Relaxed point defects in VCu3Se4 (Fmm2)

Each is one defect in a periodic cell, named by the atoms that it adds and removes. Nearby atoms may have rearranged, and its site needn't be the most stable one. Unless it was free, the lattice is the bulk crystal's, which may come from another functional.

One Se vacancy (Cu18Se23V6, charge +2), loosely relaxed in r2SCAN:
47
Lattice="-7.8611 3.9066 5.4899 -7.8611 3.9066 -5.4899 -7.8611 -7.8132 0" pbc="T T T"
Cu -9.786 2.001 -5.344
Se -13.69 -0.051 -4.132
Se -9.835 -0.029 -4.097
Se -9.494 3.934 -3.957
Cu -11.765 -0.045 -2.738
Se -15.631 -1.794 -1.482
Se -7.764 1.778 -1.466
Cu -8.889 3.894 -1.5
Se -11.777 -2.085 -1.405
Se -7.842 -1.903 -1.369
Se -15.694 1.893 -1.386
Se -11.803 2.013 -1.383
Se -11.779 5.757 -1.447
Se -11.723 -5.833 -1.321
Cu -13.814 5.596 -0.313
Cu -17.646 -1.978 -0.09
Cu -9.783 1.957 -0.071
V -11.776 -3.928 -0.005
Cu -13.741 -1.953 -0.013
Cu -9.823 -1.962 -0.027
Cu -5.871 -1.986 0.007
V -15.707 0.024 -0.026
V -7.839 -0.037 -0.002
Cu -5.865 1.905 -0.002
Cu -17.675 1.959 -0.037
Cu -13.741 1.971 0.014
V -19.598 3.931 0.004
V -11.753 3.895 -0.032
Cu -9.787 -5.879 0.109
Se -13.719 -3.917 1.343
Se -17.646 -0.021 1.297
Se -9.773 0.022 1.328
Se -13.695 3.949 1.35
Se -9.875 -3.882 1.399
Se -13.81 0 1.372
Se -5.94 -0.032 1.395
Se -9.84 3.906 1.35
Cu -11.822 -3.877 2.749
Cu -15.751 0.012 2.73
Cu -11.781 3.914 2.735
Cu -7.88 0.009 2.755
Se -11.739 -1.79 4.023
Se -15.783 -2.068 4.066
Se -7.947 2.093 4.067
Se -11.717 1.942 4.197
Cu -13.778 -1.692 5.163
V -15.697 -3.893 5.439

One Se vacancy (Cu18Se23V6, charge -2, atomic moments summing to 1.8 μB), loosely relaxed in r2SCAN:
47
Lattice="-7.8611 3.9066 5.4899 -7.8611 3.9066 -5.4899 -7.8611 -7.8132 0" pbc="T T T"
V -11.863 -0.087 -5.445
Cu -13.839 -2.31 -5.112
Se -9.918 0.018 -4.055
Se -9.6 3.883 -4.062
Se -13.779 -0.102 -4.027
Cu -14.903 -4.074 -3.45
Cu -11.841 0.061 -2.653
Se -11.808 -2.067 -1.448
Se -7.885 -1.878 -1.401
Se -15.753 -1.847 -1.379
Se -15.785 1.907 -1.363
Se -7.816 1.909 -1.413
Se -11.839 2.174 -1.401
Se -11.757 -5.837 -1.337
Se -19.748 -1.86 -1.194
V -7.865 0.009 -0.067
Cu -9.816 2.026 -0.085
V -11.802 -3.921 -0.014
Cu -5.966 -2.053 0.018
Cu -13.77 -1.955 -0.05
Cu -2.023 -1.965 -0.001
Cu -17.673 -1.933 0.038
Cu -9.855 -1.941 -0.047
V -15.705 0.021 -0.015
Cu -5.888 1.944 -0.007
Cu -13.804 2.066 -0.017
V -11.833 4.005 0.033
Cu -9.798 -5.847 0.06
Cu -17.693 1.952 0.088
Cu -13.801 6.168 0.271
Se -13.738 0.044 1.291
Se -9.802 0.04 1.28
Se -5.96 -0.045 1.319
Se -13.742 -3.903 1.355
Se -9.881 -3.879 1.384
Se -17.568 -0.005 1.434
Se -9.901 3.909 1.388
Se -13.748 4.031 1.4
Cu -11.821 -3.884 2.727
Cu -15.6 -0.028 2.737
Cu -7.882 -0.016 2.687
Cu -11.827 3.845 2.783
Se -15.679 -1.953 4.136
Se -11.86 1.808 4.113
Se -7.926 1.917 4.062
Se -11.913 -2.12 4.392
V -7.947 3.87 5.311

One Se vacancy (Cu18Se23V6, charge +1, atomic moments summing to 0.9 μB), loosely relaxed in r2SCAN:
47
Lattice="-7.8611 3.9066 5.4899 -7.8611 3.9066 -5.4899 -7.8611 -7.8132 0" pbc="T T T"
Cu -9.781 1.954 -5.342
Se -13.685 -0.025 -4.12
Se -9.828 -0.048 -4.082
Se -9.553 3.907 -3.968
Cu -11.762 -0.032 -2.729
Se -15.646 -1.797 -1.485
Se -7.755 1.791 -1.458
Cu -8.924 3.894 -1.532
Se -11.775 -2.076 -1.406
Se -7.832 -1.908 -1.376
Se -15.691 1.905 -1.38
Se -11.791 2.022 -1.382
Se -11.777 5.763 -1.43
Se -11.722 -5.835 -1.309
Cu -13.81 5.59 -0.294
Cu -17.636 -1.981 -0.077
Cu -9.772 1.964 -0.072
V -11.778 -3.919 -0.002
Cu -9.82 -1.959 -0.039
Cu -5.861 -1.976 0
Cu -13.749 -1.949 -0.031
V -15.697 0.025 -0.031
V -7.832 -0.039 -0.015
Cu -5.863 1.924 0.004
Cu -17.677 1.951 -0.032
Cu -13.734 1.965 0.009
V -19.597 3.918 0.02
V -11.747 3.898 -0.022
Cu -9.804 -5.856 0.143
Se -13.723 -3.908 1.342
Se -17.638 -0.025 1.299
Se -9.775 0.015 1.308
Se -9.873 -3.866 1.405
Se -13.789 -0.004 1.36
Se -5.929 -0.028 1.379
Se -13.68 3.932 1.359
Se -9.83 3.9 1.361
Cu -11.822 -3.879 2.746
Cu -15.734 0.019 2.711
Cu -7.873 0.004 2.722
Cu -11.765 3.916 2.748
Se -15.795 -1.994 4.077
Se -11.759 -1.816 4.054
Se -7.935 2.027 4.06
Se -11.706 1.918 4.194
Cu -13.793 -1.666 5.184
V -7.905 3.919 5.377

One Se vacancy (Cu18Se23V6, charge -1, atomic moments summing to 0.9 μB), loosely relaxed in r2SCAN:
47
Lattice="-7.8611 3.9066 5.4899 -7.8611 3.9066 -5.4899 -7.8611 -7.8132 0" pbc="T T T"
V -11.862 -0.078 -5.423
Cu -13.815 -2.286 -5.158
Se -9.926 0.002 -4.069
Se -9.587 3.882 -4.055
Se -13.774 -0.113 -4.047
Cu -14.9 -4.039 -3.47
Cu -11.847 0.052 -2.671
Se -11.802 -2.077 -1.418
Se -15.749 -1.851 -1.376
Se -7.886 -1.879 -1.397
Se -15.774 1.901 -1.368
Se -7.824 1.909 -1.403
Se -11.838 2.153 -1.395
Se -11.757 -5.809 -1.348
Se -19.752 -1.863 -1.183
V -7.863 0.009 -0.058
Cu -9.821 2.013 -0.068
V -11.799 -3.918 -0.005
Cu -5.969 -2.051 0.03
Cu -13.769 -1.95 -0.041
Cu -2.025 -1.979 0.017
Cu -17.673 -1.939 0.038
Cu -9.852 -1.939 -0.031
V -15.708 0.021 -0.015
Cu -5.885 1.946 -0.016
Cu -13.802 2.059 -0.01
V -11.835 3.992 0.034
Cu -9.8 -5.846 0.052
Cu -17.703 1.951 0.056
Cu -13.821 6.142 0.266
Se -13.746 0.044 1.302
Se -9.799 0.035 1.3
Se -5.948 -0.038 1.324
Se -13.731 -3.902 1.35
Se -9.889 -3.882 1.383
Se -17.582 0 1.42
Se -9.905 3.905 1.394
Se -13.748 4.018 1.411
Cu -11.822 -3.88 2.739
Cu -15.618 -0.017 2.733
Cu -7.873 -0.024 2.688
Cu -11.826 3.845 2.793
Se -15.681 -1.945 4.124
Se -11.856 1.768 4.145
Se -7.93 1.907 4.067
Se -11.904 -2.027 4.328
V -7.946 3.871 5.299

One Cu vacancy (Cu17Se24V6, charge -1), relaxed in r2SCAN:
47
Lattice="-7.8611 3.9066 5.4899 -7.8611 3.9066 -5.4899 -7.8611 -7.8132 0" pbc="T T T"
V -7.861 3.906 -5.47
Se -13.873 -3.91 -4.095
Se -13.709 -0.022 -4.123
Se -9.873 0.018 -4.122
Se -9.705 3.906 -4.095
Cu -11.791 0.002 -2.738
Se -11.82 -5.783 -1.377
Se -11.794 -2.032 -1.36
Se -15.721 -1.826 -1.365
Se -7.866 1.826 -1.36
Se -15.712 1.89 -1.35
Se -11.79 2.035 -1.368
Se -11.764 5.781 -1.376
Se -7.874 -1.895 -1.348
Cu -9.848 -5.901 -0.012
V -11.805 -3.915 -0.004
Cu -17.665 -1.952 0
Cu -9.84 -1.959 0.023
Cu -5.899 -1.957 0.019
Cu -13.773 -1.946 0.002
Cu -1.988 -1.915 -0.002
V -15.72 0.011 0.015
V -7.868 -0.013 0.015
Cu -21.593 1.914 -0.004
Cu -17.69 1.959 0.015
Cu -13.744 1.957 0.016
Cu -9.819 1.951 0.003
Cu -5.918 1.953 0.002
V -11.783 3.914 -0.005
Cu -13.739 5.901 -0.011
Se -13.728 -3.904 1.371
Se -9.884 -3.937 1.364
Se -17.651 0.001 1.385
Se -13.792 0.001 1.392
Se -9.794 -0.002 1.392
Se -5.939 -0.004 1.389
Se -13.703 3.931 1.36
Se -9.86 3.904 1.372
Cu -11.803 -3.901 2.749
Cu -11.786 3.906 2.748
Cu -15.724 -0.001 2.764
Cu -7.865 0.007 2.768
Se -15.715 -2.031 4.114
Se -11.774 -1.866 4.109
Se -11.81 1.871 4.117
Se -7.869 2.033 4.112
V -11.792 0 5.486

One V vacancy (Cu18Se24V5, charge -5), relaxed in r2SCAN:
47
Lattice="-7.8611 3.9066 5.4899 -7.8611 3.9066 -5.4899 -7.8611 -7.8132 0" pbc="T T T"
V -11.789 0.001 -5.486
Cu -13.859 -2.149 -5.401
Cu -9.747 2.111 -5.403
Cu -15.72 -3.785 -4.361
Se -13.712 -0.044 -4.141
Se -9.867 0.035 -4.127
Se -10.095 3.884 -3.862
Se -13.494 -3.901 -3.825
Cu -11.793 0.001 -2.743
Se -7.872 -1.916 -1.359
Se -15.735 -1.83 -1.375
Se -7.85 1.836 -1.357
Se -15.721 1.914 -1.362
Se -11.711 -5.821 -1.258
Se -11.78 -2.038 -1.35
Se -11.809 2.019 -1.327
Se -11.866 5.804 -1.273
V -11.796 -3.916 0.036
Cu -17.684 -1.953 -0.011
Cu -9.828 -1.994 0.045
Cu -5.877 -1.973 -0.018
Cu -13.781 -1.946 -0.006
V -15.722 0.033 -0.009
V -7.867 -0.032 0
Cu -5.893 1.944 0.002
Cu -17.707 1.969 -0.004
Cu -9.808 1.95 0.016
V -11.794 3.913 0.039
Cu -9.694 -6.058 0.105
Cu -13.767 1.991 0.052
Cu -13.857 6.063 0.119
Se -9.878 -3.979 1.396
Se -13.737 -3.906 1.391
Se -17.641 0.011 1.367
Se -13.808 0.006 1.384
Se -9.78 -0.018 1.392
Se -5.942 -0.028 1.369
Se -9.855 3.91 1.399
Se -13.708 3.979 1.402
Cu -11.804 -3.914 2.785
Cu -15.73 -0.144 2.753
Cu -7.852 0.127 2.769
Cu -11.785 3.918 2.792
Se -15.718 -2.001 4.122
Se -11.729 1.882 4.149
Se -11.858 -1.9 4.171
Se -7.854 1.972 4.152

One V vacancy (Cu18Se24V5, charge -4, atomic moments summing to 0.8 μB), relaxed in r2SCAN:
47
Lattice="-7.8611 3.9066 5.4899 -7.8611 3.9066 -5.4899 -7.8611 -7.8132 0" pbc="T T T"
V -11.789 -0.001 -5.465
Cu -13.765 -2.115 -5.403
Cu -9.813 2.094 -5.37
Cu -15.712 -3.791 -5.038
Se -13.708 -0.042 -4.119
Se -9.876 0.026 -4.097
Se -13.711 -3.917 -3.829
Se -9.852 3.892 -3.828
Cu -11.797 -0.003 -2.714
Se -7.855 1.825 -1.351
Se -11.755 -5.813 -1.288
Se -11.795 -2.04 -1.335
Se -7.872 -1.908 -1.342
Se -15.729 -1.819 -1.349
Se -15.715 1.908 -1.341
Se -11.801 2.034 -1.337
Se -11.829 5.803 -1.289
V -11.801 -3.919 0.04
Cu -9.836 -1.984 0.048
Cu -5.885 -1.97 0.014
Cu -17.675 -1.95 0.019
Cu -13.782 -1.949 0.025
V -15.721 0.034 0.016
V -7.87 -0.028 0.017
Cu -5.907 1.943 0.017
Cu -17.691 1.966 0.031
Cu -9.812 1.95 0.014
V -11.787 3.913 0.041
Cu -9.811 -6.018 0.114
Cu -13.751 1.973 0.051
Cu -13.776 6.005 0.12
Se -9.888 -3.961 1.404
Se -13.74 -3.913 1.401
Se -17.64 0.007 1.399
Se -13.808 0.005 1.408
Se -9.792 -0.012 1.395
Se -5.95 -0.021 1.393
Se -13.693 3.947 1.412
Se -9.846 3.901 1.401
Cu -11.813 -3.909 2.789
Cu -15.729 -0.101 2.793
Cu -7.872 0.128 2.777
Cu -11.769 3.9 2.792
Se -15.728 -1.984 4.16
Se -11.818 -1.892 4.171
Se -11.742 1.888 4.175
Se -7.862 1.95 4.204

One interstitial Se atom (Cu18Se25V6, charge -2), loosely relaxed in r2SCAN:
49
Lattice="-7.8611 3.9066 5.4899 -7.8611 3.9066 -5.4899 -7.8611 -7.8132 0" pbc="T T T"
Cu -13.786 -1.996 -5.442
Se -13.817 0.058 -4.236
Se -9.967 0.059 -4.118
Se -13.967 -3.9 -4.019
Se -9.989 4.042 -4.038
Cu -11.933 0.177 -2.813
Cu -15.914 -3.767 -2.677
Se -13.344 4.546 -2.061
Se -8.137 -1.799 -1.634
Se -11.755 -5.627 -1.539
Se -8.013 1.967 -1.448
Se -11.833 -1.928 -1.346
Se -15.66 -1.818 -1.314
Se -15.676 1.879 -1.199
Se -11.762 1.841 -1.125
Se -19.445 -1.43 -0.736
Cu -6.055 -2.188 -0.524
Cu -5.921 2.059 -0.289
V -7.824 0.005 -0.237
V -11.907 4.029 -0.122
Cu -9.902 -5.81 -0.039
V -11.792 -3.844 -0.044
Cu -9.865 -1.87 0.031
Cu -13.987 5.879 -0.024
Cu -13.736 -1.971 0.076
Cu -2.211 -1.82 0.082
V -15.63 0 0.126
V -0.157 0.068 0.097
Cu -17.699 1.942 0.093
Cu -17.436 -2.027 0.226
Cu -13.717 1.936 0.223
Cu -9.799 1.91 0.166
Se -5.738 -0.144 0.646
Se -13.705 -3.997 1.339
Se -9.888 -3.873 1.348
Se -13.674 -0.071 1.491
Se -17.501 0.007 1.52
Se -9.462 -0.046 1.505
Se -9.847 3.852 1.475
Se -13.735 3.958 1.463
Cu -7.312 -0.496 2.429
Cu -11.788 -4.206 2.697
Cu -11.795 3.917 2.748
Cu -15.548 -0.015 2.885
Se -11.76 1.705 3.906
Se -15.753 -2.04 4.148
Se -11.796 -1.953 4.189
Se -8.152 2.188 4.207
V -11.84 -0.026 5.445

One interstitial Se atom (Cu18Se25V6, charge -1, atomic moments summing to 1 μB), loosely relaxed in r2SCAN:
49
Lattice="-7.8611 3.9066 5.4899 -7.8611 3.9066 -5.4899 -7.8611 -7.8132 0" pbc="T T T"
Se -13.799 0.038 -4.218
Se -9.933 0.025 -4.162
Se -9.968 3.991 -4.131
Se -14.012 -3.782 -3.94
Cu -11.887 0.045 -2.831
Cu -8.129 4.008 -2.665
Se -12.796 4.711 -2.198
Se -8.105 -1.817 -1.57
Se -11.799 -5.672 -1.513
Se -15.717 -1.807 -1.353
Se -7.955 1.913 -1.399
Se -11.829 -1.982 -1.328
Se -15.643 1.901 -1.333
Se -11.687 1.682 -1.136
Se -19.707 -1.427 -0.763
Cu -6.046 -2.171 -0.428
Cu -5.915 1.966 -0.182
Cu -9.894 -5.824 -0.081
V -7.859 -0.028 -0.128
V -11.747 3.812 -0.105
Cu -5.946 -5.868 -0.001
V -11.809 -3.887 -0.029
Cu -13.789 -1.98 0.045
Cu -2.115 -1.884 0.005
V -15.695 0.031 0.036
Cu -17.67 1.979 -0.038
V -7.987 -7.748 0.064
Cu -17.565 -1.964 0.106
Cu -9.864 -1.924 0.052
Cu -13.725 1.899 0.101
Cu -9.738 1.912 0.214
Cu -14.078 5.911 0.359
Se -5.787 -0.196 0.847
Se -13.719 -3.982 1.346
Se -9.881 -3.918 1.349
Se -13.793 -0.056 1.436
Se -17.613 0.054 1.399
Se -13.696 3.862 1.42
Se -9.531 -0.055 1.526
Se -9.81 3.914 1.452
Cu -11.778 -3.945 2.726
Cu -7.401 -0.027 2.675
Cu -15.707 -0.028 2.8
Cu -11.77 3.911 2.764
Se -11.784 1.748 3.935
Se -15.759 -2.062 4.089
Se -11.824 -1.892 4.123
Se -7.97 2.079 4.247
V -11.836 -0.011 5.441

One interstitial Cu atom (Cu19Se24V6, charge +1), relaxed in r2SCAN:
49
Lattice="-7.8611 3.9066 5.4899 -7.8611 3.9066 -5.4899 -7.8611 -7.8132 0" pbc="T T T"
Se -13.807 -3.909 -4.13
Se -13.726 -0.003 -4.124
Se -9.869 -0.009 -4.123
Se -9.797 3.902 -4.114
Cu -11.799 -0.077 -2.765
Cu -11.788 3.9 -2.687
Cu -7.857 3.902 -2.732
Se -11.794 -5.775 -1.381
Se -11.781 -2.049 -1.369
Se -15.717 -1.872 -1.388
Se -7.854 -1.87 -1.383
Se -15.726 1.863 -1.383
Se -7.848 1.863 -1.377
Se -11.795 1.957 -1.329
Se -11.788 5.845 -1.331
Cu -9.834 -5.853 -0.009
V -11.79 -3.913 -0.001
V -3.935 -3.909 -0.001
Cu -17.648 -1.976 0.01
Cu -13.758 -1.955 -0.009
Cu -9.811 -1.966 -0.01
Cu -5.892 -1.963 -0.013
V -15.724 -0.005 -0.01
V -7.855 -0.009 -0.009
Cu -17.69 1.952 -0.012
Cu -13.797 1.969 0.016
Cu -9.794 1.951 0.017
Cu -5.887 1.953 -0.007
V -11.792 3.902 0.041
Cu -13.795 5.852 0.009
Se -13.717 -3.909 1.366
Se -9.862 -3.914 1.372
Se -17.645 -0.007 1.36
Se -13.802 -0.004 1.365
Se -9.772 -0.014 1.365
Se -5.919 -0.01 1.377
Se -13.71 3.909 1.388
Se -9.87 3.895 1.387
Cu -11.791 -3.835 2.728
Cu -15.725 -0.001 2.745
Cu -7.857 -0.005 2.759
Cu -11.789 3.905 2.779
Se -15.727 -2.039 4.114
Se -11.801 -1.861 4.112
Se -11.788 1.859 4.112
Se -7.875 2.037 4.103
Cu -13.764 -1.952 5.48
Cu -9.828 1.942 5.48
V -7.867 3.906 5.478

One interstitial V atom (Cu18Se24V7, charge +5), relaxed in r2SCAN:
49
Lattice="-7.8611 3.9066 5.4899 -7.8611 3.9066 -5.4899 -7.8611 -7.8132 0" pbc="T T T"
V -15.674 -3.853 -5.462
Cu -13.704 -1.946 -5.464
V -11.763 -0.007 -5.444
Cu -9.873 1.946 -5.433
Se -13.776 -3.909 -4.103
Se -13.682 -0.031 -4.056
Se -9.838 -0.009 -4.075
Se -9.719 3.89 -4.114
Cu -11.753 -0.034 -2.675
Cu -7.815 3.88 -2.698
Se -11.799 -5.776 -1.362
Se -11.808 -2.093 -1.36
Se -15.74 -1.889 -1.376
Se -7.846 -1.873 -1.352
Se -15.749 1.819 -1.376
Se -7.852 1.814 -1.411
Se -11.801 2.028 -1.369
Se -11.783 5.823 -1.392
Cu -9.834 -5.88 0.019
V -11.768 -3.937 0.005
Cu -5.906 -2.055 0
Cu -9.823 -1.979 -0.009
Cu -13.775 -1.928 -0.04
V -15.75 -0.019 0.018
V -7.9 -0.009 -0.018
Cu -17.684 1.944 0.033
Cu -13.787 1.892 -0.027
Cu -9.811 1.947 -0.034
Cu -5.909 1.933 -0.006
V -11.825 3.822 0.037
Cu -13.755 5.835 0.022
Cu -17.627 -1.988 0.057
Se -9.796 -0.012 1.344
Se -13.819 -3.899 1.42
Se -9.894 -3.917 1.384
Se -5.885 -0.054 1.429
Se -17.67 -0.018 1.395
Se -13.822 -0.025 1.391
Se -13.721 3.855 1.378
Se -9.918 3.873 1.375
Cu -11.835 -3.807 2.773
Cu -7.884 -0.1 2.757
Cu -15.743 -0.018 2.773
V -5.882 1.935 2.769
Cu -11.816 3.901 2.797
Se -11.767 -1.835 4.13
Se -7.862 1.973 4.082
Se -15.693 -2 4.186
Se -11.792 1.872 4.154

One interstitial V atom (Cu18Se24V7, charge +4, atomic moments summing to 1 μB), relaxed in r2SCAN:
49
Lattice="-7.8611 3.9066 5.4899 -7.8611 3.9066 -5.4899 -7.8611 -7.8132 0" pbc="T T T"
V -15.698 -3.865 -5.452
Cu -13.715 -1.962 -5.466
V -11.772 -0.013 -5.445
Cu -9.907 1.954 -5.398
Se -13.794 -3.916 -4.091
Se -13.693 -0.039 -4.061
Se -9.844 -0.02 -4.076
Se -9.742 3.914 -4.104
Cu -11.76 -0.019 -2.687
Cu -7.834 3.888 -2.695
Se -11.808 -5.772 -1.388
Se -11.781 -2.078 -1.376
Se -15.731 -1.884 -1.372
Se -7.854 -1.884 -1.357
Se -15.743 1.818 -1.376
Se -7.839 1.819 -1.407
Se -11.803 2.039 -1.373
Se -19.626 -1.965 -1.33
Cu -13.748 -1.897 -0.06
Cu -9.843 -5.878 -0.011
V -11.755 -3.928 -0.02
Cu -5.913 -2.068 -0.01
Cu -9.817 -1.979 0
V -15.742 -0.016 0.022
V -7.906 -0.017 -0.027
Cu -17.688 1.943 0.02
Cu -13.783 1.911 -0.017
Cu -9.809 1.946 -0.04
Cu -5.898 1.931 -0.002
V -11.811 3.832 0.042
Cu -13.763 5.832 0.046
Cu -17.601 -1.997 0.082
Se -9.805 -0.009 1.34
Se -13.774 -3.881 1.374
Se -9.875 -3.927 1.369
Se -5.914 -0.063 1.394
Se -17.663 -0.015 1.398
Se -13.814 -0.014 1.392
Se -13.715 3.856 1.396
Se -9.902 3.858 1.387
Cu -7.904 -0.106 2.749
Cu -11.799 -3.81 2.751
Cu -15.738 -0.027 2.774
V -5.894 1.94 2.791
Cu -11.808 3.894 2.795
Se -11.778 -1.835 4.124
Se -7.895 1.946 4.143
Se -15.695 -2.028 4.166
Se -11.797 1.861 4.152

Se in place of one Cu atom (Cu17Se25V6, charge +3), relaxed in r2SCAN:
48
Lattice="-7.8611 3.9066 5.4899 -7.8611 3.9066 -5.4899 -7.8611 -7.8132 0" pbc="T T T"
V -11.698 0.072 -5.477
Cu -9.844 1.947 -5.475
V -7.986 3.803 -5.478
Se -13.931 -4.117 -4.056
Se -9.812 0.032 -4.078
Se -9.867 3.875 -4.094
Se -13.601 0.193 -4.042
Cu -11.701 0.018 -2.652
Cu -7.972 3.891 -2.673
Se -11.852 -5.746 -1.404
Se -11.794 -2.036 -1.368
Se -15.721 -1.876 -1.37
Se -7.831 -1.869 -1.376
Se -15.665 1.843 -1.383
Se -11.757 2.064 -1.363
Se -11.806 5.777 -1.377
Se -7.843 1.869 -1.326
Cu -13.797 5.789 -0.058
Cu -9.918 -5.909 0
V -11.794 -3.899 0.002
Cu -13.761 -1.963 0.018
Cu -9.805 -1.974 -0.017
Cu -17.704 -1.94 -0.008
Cu -5.859 -1.886 -0.026
V -15.711 -0.013 0.002
V -7.86 -0.008 0.02
Cu -13.724 1.923 0.007
Cu -17.595 2.007 0.022
Cu -9.82 1.959 0.032
Cu -5.893 1.955 0.045
V -11.788 3.911 0.019
Se -9.854 -3.942 1.348
Se -13.685 -3.897 1.416
Se -17.652 0.028 1.354
Se -13.811 -0.023 1.405
Se -9.79 -0.021 1.369
Se -5.941 0.003 1.415
Se -13.72 3.889 1.375
Se -9.873 3.926 1.387
Cu -11.751 -3.901 2.782
Cu -15.752 0.022 2.768
Cu -7.878 -0.035 2.766
Cu -11.806 3.933 2.763
Se -15.955 -2.166 4
Se -11.521 -1.743 3.997
Se -11.754 1.886 4.097
Se -7.93 2 4.097
Se -13.781 -1.966 5.403

Se in place of one Cu atom (Cu17Se25V6, charge +1), relaxed in r2SCAN:
48
Lattice="-7.8611 3.9066 5.4899 -7.8611 3.9066 -5.4899 -7.8611 -7.8132 0" pbc="T T T"
Se -10.02 3.788 -4.486
Se -13.772 -3.985 -4.312
Se -9.858 -0.024 -4.151
Se -13.702 -0.071 -4.126
Se -15.963 -3.266 -3.213
Cu -11.771 -0.014 -2.748
Se -11.937 -5.695 -1.478
Se -15.7 1.791 -1.375
Se -11.724 2.013 -1.359
Se -7.86 -1.881 -1.272
Se -7.871 1.752 -1.293
Se -11.684 5.774 -1.31
Se -11.788 -1.948 -1.248
Se -15.66 -1.865 -0.923
Cu -9.923 -5.886 -0.226
Cu -13.744 5.776 -0.096
V -11.816 -3.9 0
Cu -17.696 1.948 -0.037
Cu -13.714 1.949 -0.047
Cu -5.92 1.949 0.047
V -19.658 3.859 -0.016
V -11.756 3.872 0.025
Cu -9.82 -1.977 0.095
Cu -5.869 -1.972 0.069
V -7.846 -0.046 0.107
Cu -9.806 1.911 0.082
Cu -17.719 -1.908 0.244
V -15.711 0.097 0.197
Cu -13.624 -1.839 0.276
Se -9.858 -4.023 1.312
Se -13.729 3.885 1.332
Se -13.688 -3.923 1.436
Se -5.893 -0.021 1.444
Se -9.771 -0.036 1.48
Se -17.679 0.111 1.502
Se -13.769 0.149 1.534
Se -9.889 3.859 1.464
Cu -11.732 -3.99 2.747
Cu -7.823 -0.072 2.843
Cu -11.85 3.909 2.779
Cu -15.737 0.105 2.857
Se -15.721 -2.012 3.989
Se -7.82 2.058 3.963
Se -11.769 -1.907 4.067
Se -11.836 1.822 4.088
V -15.759 -3.871 5.292
Cu -9.786 1.784 5.3
Cu -13.739 -1.985 5.391

Se in place of one V atom (Cu18Se25V5, charge +1), relaxed in r2SCAN:
48
Lattice="-7.8611 3.9066 5.4899 -7.8611 3.9066 -5.4899 -7.8611 -7.8132 0" pbc="T T T"
V -11.842 -0.051 -5.457
Cu -9.885 1.817 -5.396
Cu -13.703 -2.063 -5.278
Se -13.755 0.033 -4.106
Se -9.677 3.933 -4.117
Se -13.684 -3.94 -3.97
Se -9.936 -0.088 -4.048
Cu -15.63 -3.88 -2.774
Cu -11.861 0.01 -2.695
Se -15.739 -1.781 -1.485
Se -7.846 1.834 -1.473
Se -11.8 -5.722 -1.369
Se -11.842 -2.022 -1.372
Se -7.893 -1.903 -1.408
Se -15.711 1.934 -1.386
Se -11.803 2.055 -1.421
Se -11.835 5.76 -1.398
Se -15.595 5.586 -1.077
Cu -5.9 -1.961 -0.058
Cu -17.689 -1.939 -0.119
V -7.862 -0.012 -0.065
Cu -9.806 1.942 -0.113
V -11.889 -3.847 0.031
Cu -13.832 -1.934 -0.045
Cu -9.855 -1.934 -0.034
V -15.73 0.041 -0.045
Cu -17.7 1.951 -0.032
Cu -13.746 1.958 -0.009
Cu -5.919 1.968 -0.045
V -11.753 3.89 -0.029
Cu -9.911 -5.706 0.099
Cu -13.63 5.916 0.202
Se -9.745 3.909 1.221
Se -13.842 -3.889 1.344
Se -17.646 -0.026 1.319
Se -13.827 -0.005 1.343
Se -9.775 0.03 1.315
Se -5.941 -0.002 1.301
Se -13.57 3.859 1.442
Se -10.008 -3.797 1.457
Cu -15.743 -0.111 2.726
Cu -7.853 0.106 2.689
Cu -11.964 -3.902 2.786
Cu -11.576 3.891 2.764
Se -11.774 1.786 4.097
Se -11.854 -1.914 4.171
Se -15.642 -1.708 4.423
Se -9.032 3.86 4.453

Se in place of one V atom (Cu18Se25V5, charge -1), relaxed in r2SCAN:
48
Lattice="-7.8611 3.9066 5.4899 -7.8611 3.9066 -5.4899 -7.8611 -7.8132 0" pbc="T T T"
V -11.844 -0.031 -5.458
Cu -9.916 1.859 -5.402
Cu -13.719 -2.076 -5.319
Se -9.926 -0.073 -4.069
Se -13.741 0.006 -4.086
Se -9.665 3.919 -4.094
Se -13.537 -3.921 -3.931
Cu -15.562 -3.888 -2.869
Cu -11.839 0 -2.695
Se -15.763 -1.845 -1.453
Se -7.859 1.85 -1.451
Se -11.841 -2.052 -1.378
Se -7.908 -1.88 -1.419
Se -15.732 1.906 -1.416
Se -11.795 2.067 -1.432
Se -11.842 5.781 -1.37
Se -11.811 -5.744 -1.343
Se -15.635 5.496 -1.079
Cu -17.698 -1.945 -0.07
V -15.733 0.018 -0.071
V -7.87 -0.007 -0.059
Cu -9.815 1.953 -0.083
V -11.87 -3.875 0.041
Cu -13.832 -1.969 -0.043
Cu -5.933 -1.989 -0.044
Cu -9.861 -1.938 -0.027
Cu -17.706 1.95 -0.047
Cu -13.759 1.966 -0.049
Cu -5.936 1.972 -0.029
V -11.778 3.9 -0.019
Cu -9.926 -5.746 0.118
Cu -13.663 5.939 0.196
Se -17.644 -0.007 1.32
Se -13.802 -0.002 1.295
Se -9.792 0.022 1.325
Se -5.933 -0.017 1.292
Se -9.809 3.905 1.283
Se -13.832 -3.901 1.371
Se -13.632 3.866 1.414
Se -9.982 -3.819 1.464
Cu -15.705 -0.026 2.665
Cu -7.84 0.075 2.654
Cu -11.937 -3.89 2.793
Cu -11.687 3.903 2.755
Se -11.81 1.815 4.105
Se -11.867 -1.885 4.152
Se -15.679 -1.597 4.39
Se -8.785 3.883 4.529
